Relaxed structures from a DFT study of Ni on Mo's site at the 1/2⟨111⟩ edge dislocation in Mo (Im-3m)

They can include metastable forms and reference structures, such as a clean host or a free molecule. Learned potentials proposed many of the starting structures, and made any amorphous part.

The defect in the dipole's cell (Mo608Ni), relaxed in PBEsol with the first 428 atoms held:
609
Lattice="39.4671 0 0 0.48 30.9928 -2.5555 0 0 7.6665" pbc="T T T"
Mo 0.737 15.525 -1.279
Mo 19.166 15.548 -1.276
Mo 3.352 15.666 -1.283
Mo 16.553 15.688 -1.271
Mo 5.978 15.79 -1.285
Mo 13.926 15.808 -1.269
Mo 8.623 15.868 -1.281
Mo 11.278 15.875 -1.274
Mo 19.305 20.083 -1.265
Mo 3.249 20.169 -1.292
Mo 16.651 20.191 -1.264
Mo 5.921 20.255 -1.288
Mo 8.605 20.305 -1.281
Mo 11.294 20.31 -1.274
Mo 13.979 20.27 -1.267
Mo 3.116 24.606 -1.279
Mo 16.776 24.633 -1.279
Mo 5.853 24.684 -1.278
Mo 8.585 24.732 -1.278
Mo 11.314 24.739 -1.277
Mo 14.043 24.704 -1.277
Mo 19.711 28.874 -1.284
Mo 2.982 28.958 -1.275
Mo 16.897 29.002 -1.282
Mo 5.782 29.067 -1.276
Mo 8.563 29.141 -1.276
Mo 14.105 29.103 -1.283
Mo 11.332 29.156 -1.281
Mo 7.921 9.15 -0.061
Mo 0.536 0.027 -0.001
Mo 17.433 0.123 -0.001
Mo 3.369 0.162 -0.002
Mo 6.193 0.287 -0.003
Mo 14.602 0.259 -0.001
Mo 8.998 0.365 -0.001
Mo 11.792 0.355 -0.001
Mo 26 4.092 0.002
Mo 28.751 4.053 -0.001
Mo 31.499 4.063 -0.003
Mo 34.255 4.121 -0.004
Mo 23.237 4.174 0.003
Mo 37.024 4.211 -0.005
Mo 0.342 4.321 -0.009
Mo 20.457 4.281 0.006
Mo 3.151 4.448 -0.015
Mo 17.654 4.41 0.012
Mo 6.005 4.602 -0.018
Mo 14.806 4.567 0.015
Mo 11.882 4.737 0
Mo 8.942 4.756 -0.001
Mo 26.061 8.509 -0.007
Mo 28.769 8.474 -0.003
Mo 31.477 8.481 0.001
Mo 34.185 8.527 0.005
Mo 23.36 8.578 -0.009
Mo 36.887 8.604 0.007
Mo 20.668 8.673 -0.008
Mo 39.581 8.703 0.005
Mo 2.783 8.817 0
Mo 17.996 8.785 -0.003
Mo 15.368 8.926 0.015
Mo 5.402 8.957 -0.021
Mo 10.372 9.237 0.008
Mo 28.786 12.909 -0.006
Mo 31.459 12.915 0.003
Mo 26.12 12.958 -0.013
Mo 34.122 12.977 0.009
Mo 23.472 13.054 -0.015
Mo 36.768 13.08 0.011
Mo 20.845 13.179 -0.012
Mo 39.395 13.207 0.009
Mo 2.541 13.349 0.006
Mo 18.233 13.32 -0.008
Mo 5.145 13.5 0.004
Mo 15.631 13.474 -0.004
Mo 7.76 13.626 0.002
Mo 13.021 13.609 -0.001
Mo 10.391 13.67 0
Mo 20.969 17.727 0.007
Mo 39.271 17.75 -0.011
Mo 2.426 17.883 -0.013
Mo 18.353 17.864 0.012
Mo 5.066 17.995 -0.012
Mo 15.719 17.981 0.014
Mo 7.724 18.072 -0.007
Mo 10.396 18.096 0.002
Mo 13.065 18.064 0.01
Mo 2.286 22.367 -0.008
Mo 15.813 22.448 0.007
Mo 18.508 22.36 0.006
Mo 4.986 22.452 -0.007
Mo 7.693 22.509 -0.004
Mo 10.401 22.529 0.001
Mo 13.109 22.507 0.004
Mo 2.124 26.756 0.004
Mo 18.688 26.756 -0.007
Mo 4.898 26.854 0.002
Mo 7.657 26.924 0.001
Mo 10.407 26.95 0
Mo 13.156 26.926 -0.003
Mo 15.914 26.857 -0.004
Mo 12.836 9.119 0.058
Mo 4.847 6.682 1.25
Mo 7.726 6.818 1.226
Mo 22.242 2.038 1.281
Mo 36.157 2.006 1.274
Mo 38.969 2.127 1.272
Mo 19.421 2.17 1.283
Mo 2.33 2.26 1.269
Mo 16.58 2.319 1.285
Mo 5.179 2.408 1.269
Mo 8.033 2.543 1.271
Mo 13.721 2.477 1.281
Mo 10.875 2.571 1.279
Mo 25.12 6.316 1.276
Mo 27.85 6.268 1.276
Mo 30.578 6.262 1.276
Mo 33.309 6.298 1.277
Mo 22.385 6.396 1.278
Mo 36.044 6.367 1.277
Mo 19.643 6.496 1.283
Mo 38.785 6.46 1.275
Mo 2.066 6.567 1.267
Mo 16.886 6.612 1.296
Mo 14.068 6.742 1.31
Mo 11.056 6.852 1.3
Mo 27.882 10.699 1.27
Mo 30.571 10.69 1.277
Mo 33.258 10.725 1.284
Mo 22.534 10.842 1.262
Mo 25.2 10.752 1.264
Mo 35.934 10.801 1.29
Mo 38.594 10.906 1.29
Mo 1.764 11.03 1.288
Mo 19.887 10.957 1.265
Mo 17.268 11.093 1.27
Mo 4.369 11.178 1.281
Mo 14.681 11.264 1.281
Mo 6.945 11.353 1.271
Mo 12.107 11.42 1.286
Mo 9.524 11.462 1.274
Mo 22.646 15.356 1.27
Mo 38.463 15.43 1.279
Mo 20.036 15.499 1.276
Mo 1.608 15.573 1.275
Mo 17.425 15.642 1.284
Mo 4.225 15.71 1.271
Mo 6.857 15.822 1.271
Mo 14.804 15.772 1.287
Mo 9.509 15.879 1.276
Mo 12.163 15.86 1.284
Mo 20.184 20.042 1.288
Mo 1.477 20.097 1.264
Mo 4.138 20.201 1.263
Mo 14.872 20.248 1.29
Mo 17.538 20.157 1.291
Mo 6.814 20.276 1.27
Mo 9.502 20.311 1.276
Mo 12.19 20.302 1.284
Mo 4.029 24.635 1.277
Mo 17.689 24.604 1.276
Mo 6.765 24.704 1.276
Mo 9.495 24.739 1.278
Mo 12.223 24.732 1.278
Mo 14.953 24.684 1.278
Mo 1.106 28.876 1.282
Mo 3.917 28.997 1.28
Mo 17.833 28.961 1.272
Mo 6.712 29.097 1.28
Mo 12.255 29.145 1.275
Mo 15.033 29.074 1.272
Mo 9.486 29.154 1.278
Mo 37.95 4.246 2.55
Mo 1.275 4.361 2.545
Mo 4.096 4.495 2.539
Mo 6.971 4.659 2.537
Mo 26.964 8.493 2.55
Mo 21.564 8.639 2.547
Mo 24.26 8.552 2.547
Mo 6.254 9.014 2.521
Mo 8.748 9.203 2.507
Mo 27.007 12.936 2.544
Mo 24.353 13.019 2.54
Mo 21.718 13.135 2.542
Mo 19.102 13.271 2.546
Mo 0.676 17.796 2.544
Mo 3.303 17.923 2.542
Mo 5.95 18.025 2.544
Mo 3.185 22.398 2.547
Mo 5.887 22.475 2.549
Mo 19.617 26.718 2.547
Mo 1.48 0.072 2.554
Mo 18.378 0.075 2.554
Mo 4.312 0.206 2.554
Mo 15.544 0.216 2.554
Mo 7.13 0.321 2.553
Mo 12.727 0.331 2.556
Mo 9.93 0.373 2.554
Mo 24.16 4.143 2.558
Mo 26.917 4.074 2.557
Mo 32.417 4.078 2.552
Mo 35.176 4.148 2.552
Mo 21.386 4.243 2.561
Mo 18.592 4.365 2.566
Mo 15.761 4.51 2.57
Mo 12.871 4.684 2.567
Mo 9.923 4.78 2.555
Mo 29.671 8.472 2.554
Mo 32.38 8.492 2.558
Mo 35.087 8.55 2.561
Mo 37.787 8.635 2.562
Mo 1.008 8.739 2.56
Mo 18.882 8.746 2.551
Mo 3.665 8.86 2.552
Mo 16.235 8.876 2.562
Mo 13.665 9.045 2.599
Mo 11.18 9.222 2.593
Mo 29.677 12.905 2.552
Mo 32.348 12.93 2.561
Mo 35.006 13.008 2.566
Mo 37.646 13.12 2.566
Mo 0.801 13.253 2.564
Mo 3.409 13.399 2.561
Mo 16.498 13.422 2.551
Mo 6.015 13.547 2.559
Mo 13.892 13.569 2.553
Mo 8.635 13.652 2.557
Mo 11.269 13.661 2.556
Mo 19.227 17.82 2.566
Mo 16.6 17.945 2.569
Mo 13.952 18.041 2.567
Mo 8.614 18.086 2.55
Mo 11.287 18.092 2.56
Mo 19.405 22.326 2.561
Mo 16.712 22.421 2.562
Mo 8.596 22.52 2.553
Mo 11.304 22.526 2.557
Mo 14.012 22.491 2.56
Mo 3.05 26.791 2.558
Mo 16.837 26.826 2.55
Mo 5.819 26.882 2.557
Mo 8.574 26.938 2.556
Mo 11.323 26.948 2.554
Mo 14.074 26.907 2.552
Mo 39.539 30.976 2.555
Mo 23.177 1.997 3.836
Mo 37.092 2.045 3.829
Mo 20.364 2.124 3.837
Mo 0.443 2.17 3.827
Mo 3.277 2.308 3.824
Mo 17.53 2.267 3.84
Mo 14.674 2.425 3.839
Mo 6.132 2.458 3.825
Mo 8.98 2.568 3.826
Mo 11.822 2.555 3.837
Mo 26.031 6.296 3.831
Mo 28.759 6.262 3.831
Mo 31.488 6.269 3.831
Mo 34.22 6.318 3.832
Mo 23.297 6.366 3.832
Mo 36.957 6.397 3.832
Mo 0.233 6.494 3.828
Mo 20.558 6.461 3.835
Mo 2.987 6.605 3.816
Mo 17.809 6.572 3.845
Mo 5.788 6.724 3.801
Mo 8.73 6.847 3.791
Mo 26.093 10.73 3.821
Mo 28.778 10.691 3.827
Mo 31.467 10.697 3.834
Mo 34.152 10.747 3.842
Mo 23.421 10.809 3.817
Mo 36.823 10.834 3.845
Mo 20.767 10.916 3.819
Mo 39.476 10.945 3.845
Mo 18.138 11.045 3.824
Mo 2.636 11.076 3.842
Mo 5.231 11.236 3.833
Mo 15.54 11.203 3.832
Mo 7.805 11.399 3.826
Mo 12.967 11.376 3.841
Mo 10.387 11.468 3.835
Mo 23.518 15.311 3.824
Mo 36.719 15.337 3.837
Mo 20.905 15.451 3.829
Mo 39.334 15.478 3.833
Mo 2.48 15.62 3.828
Mo 18.296 15.595 3.837
Mo 15.679 15.732 3.841
Mo 5.101 15.752 3.825
Mo 7.739 15.848 3.828
Mo 13.045 15.837 3.841
Mo 10.394 15.881 3.835
Mo 2.362 20.134 3.819
Mo 18.423 20.121 3.846
Mo 5.028 20.23 3.821
Mo 15.762 20.221 3.846
Mo 7.709 20.293 3.827
Mo 10.398 20.313 3.834
Mo 13.085 20.288 3.841
Mo 2.202 24.575 3.833
Mo 18.602 24.572 3.83
Mo 4.942 24.661 3.832
Mo 7.675 24.72 3.832
Mo 10.405 24.741 3.833
Mo 13.133 24.72 3.833
Mo 15.864 24.66 3.832
Mo 2.045 28.918 3.836
Mo 18.771 28.919 3.827
Mo 4.851 29.034 3.835
Mo 15.964 29.04 3.828
Mo 7.638 29.122 3.835
Mo 13.179 29.128 3.829
Mo 10.409 29.159 3.832
Mo 15.018 6.695 3.86
Mo 12.106 6.833 3.881
Mo 19.324 0.027 5.11
Mo 2.425 0.117 5.11
Mo 5.254 0.248 5.109
Mo 16.488 0.17 5.109
Mo 8.065 0.348 5.109
Mo 13.663 0.298 5.111
Mo 10.86 0.369 5.109
Mo 25.081 4.116 5.113
Mo 27.834 4.061 5.111
Mo 30.582 4.054 5.108
Mo 33.335 4.097 5.107
Mo 22.313 4.207 5.115
Mo 36.099 4.179 5.106
Mo 19.526 4.322 5.119
Mo 38.878 4.283 5.103
Mo 2.211 4.403 5.099
Mo 5.047 4.546 5.093
Mo 16.71 4.458 5.126
Mo 13.843 4.626 5.127
Mo 7.948 4.712 5.099
Mo 10.895 4.772 5.108
Mo 25.16 8.528 5.103
Mo 27.866 8.482 5.106
Mo 30.574 8.474 5.11
Mo 33.283 8.508 5.114
Mo 22.462 8.607 5.102
Mo 35.988 8.576 5.117
Mo 19.774 8.708 5.104
Mo 38.685 8.668 5.117
Mo 1.898 8.776 5.114
Mo 17.114 8.829 5.112
Mo 4.54 8.907 5.101
Mo 14.512 8.981 5.139
Mo 7.095 9.082 5.061
Mo 9.574 9.234 5.087
Mo 27.895 12.919 5.101
Mo 30.568 12.907 5.111
Mo 25.235 12.986 5.096
Mo 33.236 12.951 5.118
Mo 35.888 13.042 5.121
Mo 22.594 13.093 5.096
Mo 19.972 13.224 5.099
Mo 38.521 13.163 5.121
Mo 1.672 13.3 5.119
Mo 4.277 13.45 5.115
Mo 17.365 13.37 5.104
Mo 14.762 13.523 5.107
Mo 6.886 13.59 5.114
Mo 12.146 13.64 5.111
Mo 9.513 13.667 5.112
Mo 1.55 17.84 5.099
Mo 20.099 17.774 5.12
Mo 17.478 17.906 5.124
Mo 4.184 17.96 5.098
Mo 14.837 18.013 5.123
Mo 6.836 18.051 5.101
Mo 9.504 18.094 5.109
Mo 12.177 18.081 5.118
Mo 4.085 22.426 5.103
Mo 17.611 22.392 5.118
Mo 6.79 22.494 5.105
Mo 9.499 22.527 5.11
Mo 12.207 22.519 5.113
Mo 14.913 22.471 5.117
Mo 3.974 26.824 5.113
Mo 17.761 26.792 5.105
Mo 6.739 26.905 5.112
Mo 9.491 26.947 5.111
Mo 12.239 26.94 5.108
Mo 14.993 26.884 5.107
Mo 20.75 30.972 5.11
Mo 12.011 9.179 5.168
Mo 6.746 6.771 6.35
Mo 21.304 2.08 6.392
Mo 38.03 2.085 6.383
Mo 1.385 2.214 6.382
Mo 18.477 2.218 6.394
Mo 4.227 2.357 6.38
Mo 15.628 2.372 6.396
Mo 7.084 2.505 6.384
Mo 12.77 2.521 6.391
Mo 9.927 2.575 6.386
Mo 24.209 6.34 6.387
Mo 26.94 6.28 6.386
Mo 29.668 6.26 6.387
Mo 32.398 6.281 6.387
Mo 35.132 6.341 6.387
Mo 21.472 6.427 6.389
Mo 37.871 6.428 6.387
Mo 1.149 6.53 6.381
Mo 18.727 6.533 6.397
Mo 3.913 6.644 6.367
Mo 15.956 6.653 6.412
Mo 13.098 6.794 6.433
Mo 9.837 6.851 6.375
Mo 26.987 10.712 6.378
Mo 29.674 10.688 6.385
Mo 32.363 10.709 6.392
Mo 24.31 10.779 6.374
Mo 35.044 10.772 6.399
Mo 21.649 10.878 6.373
Mo 37.71 10.868 6.401
Mo 0.888 10.987 6.401
Mo 19.011 11 6.377
Mo 3.505 11.125 6.396
Mo 16.403 11.146 6.383
Mo 6.089 11.297 6.385
Mo 13.826 11.325 6.396
Mo 8.665 11.438 6.381
Mo 11.248 11.452 6.396
Mo 21.775 15.403 6.383
Mo 37.592 15.383 6.391
Mo 27.105 19.626 -1.276
Mo 29.683 19.555 -1.265
Mo 32.248 19.63 -1.267
Mo 24.528 19.79 -1.275
Mo 34.839 19.765 -1.274
Mo 37.436 19.925 -1.286
Mo 21.931 19.951 -1.269
Mo 0.597 20.056 -1.291
Mo 27.959 24.15 -1.326
Mo 25.053 24.297 -1.303
Mo 22.266 24.426 -1.296
Mo 37.093 24.396 -1.264
Mo 19.515 24.538 -1.283
Mo 39.843 24.508 -1.275
Mo 28.26 28.422 -1.306
Mo 31.098 28.416 -1.29
Mo 33.934 28.531 -1.286
Mo 25.407 28.565 -1.29
Mo 22.549 28.729 -1.288
Mo 36.798 28.695 -1.274
Mo 39.632 28.833 -1.274
Mo 31.329 24.141 -1.233
Mo 34.296 24.273 -1.244
Mo 26.183 17.434 0.007
Mo 28.805 17.356 0.005
Mo 31.431 17.364 0.005
Mo 34.048 17.465 -0.002
Mo 23.573 17.573 0.004
Mo 36.66 17.603 -0.004
Mo 28.877 21.806 -0.011
Mo 26.385 21.936 -0.035
Mo 33.819 21.99 0.048
Mo 23.827 22.118 -0.007
Mo 36.411 22.14 0.005
Mo 21.187 22.253 0.002
Mo 39.067 22.262 -0.006
Mo 30.148 26.213 -0.026
Mo 27.215 26.296 -0.02
Mo 33.096 26.326 -0.001
Mo 24.317 26.484 -0.018
Mo 35.982 26.506 0.011
Mo 21.485 26.633 -0.013
Mo 38.801 26.642 0.007
Mo 30.144 30.616 -0.011
Mo 27.348 30.666 -0.008
Mo 32.943 30.676 -0.008
Mo 24.533 30.78 -0.003
Mo 35.761 30.794 -0.004
Mo 21.697 30.923 -0.002
Mo 38.594 30.931 -0.002
Mo 31.325 21.804 0.081
Mo 26.017 24.247 1.235
Mo 30.587 1.845 1.271
Mo 25.042 1.924 1.278
Mo 27.82 1.851 1.276
Mo 33.36 1.901 1.271
Mo 27.912 15.143 1.275
Mo 30.563 15.133 1.28
Mo 25.271 15.229 1.269
Mo 33.211 15.185 1.285
Mo 35.843 15.295 1.283
Mo 27.97 19.601 1.285
Mo 30.542 19.576 1.304
Mo 25.384 19.726 1.277
Mo 33.123 19.653 1.29
Mo 35.7 19.825 1.277
Mo 22.8 19.9 1.284
Mo 38.308 19.971 1.267
Mo 29.1 24.17 1.292
Mo 32.346 24.187 1.346
Mo 35.236 24.318 1.302
Mo 23.188 24.383 1.258
Mo 38.012 24.435 1.286
Mo 1.289 24.542 1.278
Mo 20.431 24.503 1.27
Mo 29.193 28.427 1.251
Mo 26.363 28.514 1.264
Mo 32.046 28.457 1.269
Mo 34.893 28.589 1.276
Mo 23.498 28.677 1.266
Mo 37.745 28.743 1.281
Mo 20.656 28.827 1.27
Mo 37.529 17.653 2.549
Mo 27.216 21.878 2.509
Mo 24.69 22.064 2.54
Mo 0.493 22.298 2.548
Mo 31.14 26.296 2.503
Mo 25.272 26.424 2.533
Mo 22.425 26.586 2.54
Mo 28.284 30.64 2.548
Mo 31.075 30.629 2.549
Mo 29.666 4.048 2.553
Mo 27.057 17.399 2.562
Mo 29.681 17.35 2.563
Mo 32.305 17.391 2.558
Mo 24.441 17.521 2.561
Mo 34.922 17.505 2.554
Mo 21.838 17.677 2.562
Mo 29.665 21.901 2.603
Mo 32.146 21.867 2.637
Mo 34.674 22.04 2.582
Mo 22.072 22.212 2.557
Mo 37.292 22.184 2.555
Mo 28.201 26.259 2.556
Mo 34.075 26.395 2.565
Mo 36.927 26.556 2.565
Mo 39.734 26.682 2.561
Mo 25.475 30.734 2.551
Mo 33.88 30.711 2.55
Mo 36.705 30.84 2.551
Mo 22.644 30.874 2.554
Ni 30.745 24.086 3.668
Mo 28.744 1.841 3.83
Mo 25.972 1.892 3.833
Mo 31.51 1.857 3.826
Mo 34.291 1.934 3.828
Mo 28.796 15.132 3.83
Mo 31.447 15.141 3.838
Mo 26.149 15.194 3.826
Mo 34.09 15.218 3.841
Mo 28.831 19.587 3.837
Mo 26.241 19.667 3.831
Mo 33.977 19.709 3.841
Mo 23.665 19.847 3.839
Mo 36.566 19.875 3.829
Mo 21.059 19.997 3.844
Mo 39.185 20.015 3.821
Mo 26.976 24.187 3.78
Mo 24.129 24.345 3.807
Mo 21.346 24.464 3.823
Mo 38.927 24.472 3.838
Mo 30.147 28.406 3.819
Mo 27.309 28.467 3.816
Mo 32.993 28.493 3.831
Mo 24.452 28.622 3.822
Mo 35.848 28.643 3.835
Mo 21.6 28.779 3.824
Mo 38.69 28.789 3.837
Mo 31.394 19.61 3.855
Mo 33.378 24.216 3.88
Mo 36.179 24.359 3.853
Mo 27.93 17.369 5.116
Mo 30.557 17.352 5.114
Mo 33.178 17.424 5.111
Mo 25.312 17.476 5.117
Mo 22.706 17.624 5.117
Mo 35.79 17.554 5.108
Mo 38.399 17.702 5.103
Mo 28.043 21.789 5.091
Mo 30.496 21.909 5.146
Mo 25.549 22.01 5.086
Mo 35.543 22.09 5.124
Mo 22.956 22.168 5.108
Mo 38.18 22.224 5.108
Mo 1.389 22.333 5.103
Mo 20.297 22.29 5.116
Mo 29.182 26.175 5.083
Mo 32.103 26.256 5.076
Mo 26.238 26.361 5.087
Mo 23.368 26.537 5.093
Mo 35.033 26.453 5.122
Mo 37.867 26.601 5.121
Mo 1.196 26.72 5.115
Mo 20.549 26.677 5.1
Mo 29.217 30.618 5.102
Mo 32.007 30.648 5.102
Mo 26.417 30.693 5.106
Mo 23.589 30.826 5.109
Mo 34.821 30.751 5.107
Mo 37.649 30.885 5.108
Mo 32.989 21.918 5.186
Mo 29.664 1.84 6.384
Mo 26.897 1.869 6.389
Mo 32.435 1.877 6.382
Mo 24.113 1.958 6.39
Mo 35.222 1.968 6.384
Mo 29.679 15.128 6.389
Mo 27.03 15.167 6.382
Mo 32.33 15.159 6.395
Mo 24.394 15.266 6.38
Mo 34.968 15.254 6.396
